Relaxed surfaces of Th4LaSm2N7 (P1)

Miller indices refer to the conventional cell with roughly a = 6.3 Å, b = 6.3 Å, c = 6.3 Å, alpha = 99.6°, beta = 99.6°, gamma = 99.6°. A slab's termination, or an adsorbate's site, needn't be the most stable one. Unless it was free, the lattice is the bulk crystal's, which may come from another functional.

A (-121) slab (4 La, 28 N, 8 Sm and 16 Th atoms), relaxed in r2SCAN with the first 28 atoms held:
56
Lattice="8.1511 0 0 1.639 11.4123 0 0 0 23.5371" pbc="T T F"
Th 2.457 0.798 10.444
Sm 7.327 2.451 10.446
Th 4.101 4.079 10.441
N 6.51 4.92 10.414
Th 0.837 5.695 10.449
N 3.271 6.499 10.397
N 4.838 9.753 10.406
N 0.1 0.041 10.463
N 4.845 1.718 10.483
Th 5.673 7.35 10.481
N 8.154 8.036 10.459
Sm 2.456 8.953 10.458
La 7.357 10.61 10.459
N 1.677 3.262 10.563
Th 0.025 0.002 13.018
N 2.435 0.843 12.991
Th 4.912 1.618 13.026
N 7.347 2.422 12.974
N 4.079 3.959 13.036
Sm 6.531 4.876 13.035
N 8.913 5.676 12.983
La 3.281 6.533 13.036
N 5.814 7.377 13.04
Th 8.171 8.133 13.021
Sm 4.89 9.786 13.023
Th 1.597 3.273 13.058
N 2.409 9.053 13.06
N 7.391 10.598 13.14
La 1.664 3.261 7.934
Th 6.525 4.831 7.916
Th 4.874 9.774 7.933
N 7.361 10.487 7.897
Th 8.1 0.019 7.99
N 2.355 0.601 8.021
N 7.283 2.462 7.954
N 4.265 4.13 8.033
N 8.878 5.797 8.019
Sm 3.259 6.526 8.026
Th 8.193 8.169 7.951
N 2.403 9.062 7.974
Sm 4.925 1.632 8.065
N 5.78 7.404 8.063
Sm 2.444 0.796 15.428
N 4.839 1.577 15.446
Sm 0.832 5.705 15.409
N 9.747 11.2 15.449
N 1.766 3.338 15.477
Th 4.067 4.078 15.546
N 6.413 4.97 15.51
Th 5.731 7.3 15.518
N 8.135 8.277 15.452
Th 2.492 8.956 15.527
N 4.904 9.717 15.506
La 7.38 2.505 15.572
N 3.42 6.523 15.601
Th 7.312 10.604 15.565

A (1-12) slab (4 La, 28 N, 8 Sm and 16 Th atoms), relaxed in r2SCAN with the first 28 atoms held:
56
Lattice="8.1479 0 0 -1.6366 11.4121 0 0 0 23.5486" pbc="T T F"
N 3.152 1.633 10.448
Th 2.404 7.318 10.432
N 0.014 8.194 10.398
N -1.539 11.372 10.425
La 5.69 0.812 10.48
Th 0.817 2.456 10.487
N 6.552 3.307 10.463
Sm 4.079 4.067 10.464
Sm 7.32 5.716 10.456
N 4.863 6.569 10.46
Th 5.716 8.969 10.47
N 3.226 9.674 10.507
Th 0.821 10.596 10.477
N 1.612 4.884 10.572
Sm 3.246 1.638 13.034
N 0.789 2.491 13.039
Th 6.478 3.24 13.01
N 4.088 4.116 12.976
Th 1.642 4.891 13.048
N 2.535 7.295 13.003
N 5.59 8.968 13.026
N 0.842 10.641 13.041
Sm -1.631 11.401 13.042
N 7.301 5.596 13.085
Th 4.895 6.519 13.056
La -0.021 8.147 13.059
Th 3.255 9.791 13.065
N 5.686 0.806 13.15
N 5.711 0.924 7.9
Th 6.482 11.385 7.933
Th 3.296 1.611 7.978
Th 6.5 3.29 7.995
N 4.227 4.042 7.977
La 1.623 4.912 7.958
N 7.156 5.71 7.99
Th 4.902 6.546 7.959
N 2.516 7.331 8.028
Sm 0.013 8.137 8.02
N 5.697 8.955 8.049
N 0.732 10.723 8.033
N 0.805 2.249 8.058
Sm 3.23 9.784 8.071
N 6.641 3.105 15.431
Sm 2.455 7.341 15.444
N 0.025 0.102 15.515
N 3.185 1.453 15.519
Th 0.83 2.411 15.534
N 1.485 4.884 15.495
N 5.01 6.546 15.472
Sm 5.686 8.955 15.456
N 3.191 9.93 15.482
Th 0.76 10.552 15.516
Th 5.685 0.8 15.566
La 4.047 4.108 15.569
Th -0.79 5.794 15.602
N -0.058 8.101 15.623

A (21-1) slab (4 La, 28 N, 8 Sm and 16 Th atoms), relaxed in r2SCAN with the first 28 atoms held:
56
Lattice="8.1476 0 0 -1.6355 11.417 0 0 0 23.5782" pbc="T T F"
N 5.661 8.959 10.397
N 5.751 0.792 10.518
La 3.253 1.643 10.487
N 0.718 2.517 10.507
Th 6.475 3.235 10.47
N 4.092 4.178 10.487
Th 1.642 4.905 10.499
Th 4.891 6.521 10.515
N 2.472 7.318 10.463
Sm -0.014 8.151 10.509
Th 3.258 9.792 10.511
N 0.829 10.519 10.503
Sm 6.512 11.402 10.487
N 7.307 5.668 10.604
N 6.546 3.24 13.04
N 1.587 4.881 12.974
Th 0.766 10.574 13.047
N 0.018 0.099 13.064
Th 5.715 0.827 13.076
Th 0.817 2.443 13.092
Sm 4.06 4.072 13.086
Th -0.816 5.713 13.088
N 4.902 6.44 13.08
Sm 2.438 7.323 13.064
N 0.042 8.13 13.095
La 5.691 8.982 13.064
N 3.157 9.855 13.085
N 3.233 1.589 13.181
N 3.131 1.594 7.936
Th 0.816 2.425 7.989
La 7.295 5.696 7.971
Th 2.423 7.311 7.97
N -0.001 8.299 8.021
Th 5.719 9.004 7.993
Th 0.816 10.623 8.027
N -1.527 11.384 8.011
Sm 5.694 0.841 8.093
N 6.606 3.145 8.058
Sm 4.062 4.019 8.068
N 1.651 4.883 8.059
N 4.757 6.698 8.082
N 3.243 9.642 8.091
Sm 8.128 0.022 15.484
N 5.617 0.807 15.502
N 0.932 2.352 15.499
Sm 6.507 3.229 15.476
N 7.192 5.891 15.514
N 2.466 7.491 15.547
N 0.88 10.523 15.487
Th 3.273 1.665 15.618
N 4.089 4.004 15.567
La 1.618 4.887 15.58
Th 4.851 6.479 15.558
Th -0.041 8.182 15.578
N 5.653 8.826 15.636
Th 3.286 9.756 15.566

A (1-11) slab (3 La, 21 N, 6 Sm and 12 Th atoms), relaxed in r2SCAN with the first 16 atoms held:
42
Lattice="8.1476 0 0 -2.4375 7.7747 0 0 0 26.715" pbc="T T F"
N 0.034 3.453 11.326
Sm 0 0.867 11.605
N 5.728 6.091 11.99
Sm 5.696 3.495 12.159
N 5.752 0.921 12.41
Th 3.278 6.156 12.715
N 3.223 3.691 12.951
La 3.254 1.042 13.254
N 0.796 6.132 13.484
Th 0.82 3.666 13.791
N 0.719 1.113 14.125
Th -1.62 6.31 14.323
N 6.539 3.75 14.513
Th 6.476 1.226 14.835
N 4.109 6.446 15.11
Sm 4.074 3.86 15.389
Sm 1.456 5.462 7.956
N 1.356 3.139 8.447
Sm 1.51 0.666 8.461
N -0.664 5.654 8.805
Th -0.885 3.161 9.007
N 7.426 0.738 9.304
La 4.968 5.863 9.5
N 4.974 3.104 9.873
Th 4.994 0.69 10.035
N 2.362 5.852 10.125
Th 2.52 3.324 10.516
N 2.457 0.804 10.595
Th 0.001 6.048 11.097
N 4.105 1.277 15.927
Sm 1.58 6.476 15.921
N 1.67 3.964 16.394
Th 1.622 1.384 16.58
N -0.953 6.65 16.589
La -0.909 4.034 16.992
N 7.143 1.324 17.146
Th 4.927 6.673 17.501
N 4.689 4.215 17.771
Th 4.842 1.41 18.127
N 2.716 6.728 18.082
N 2.706 2.043 18.508
Th 2.552 4.286 18.557
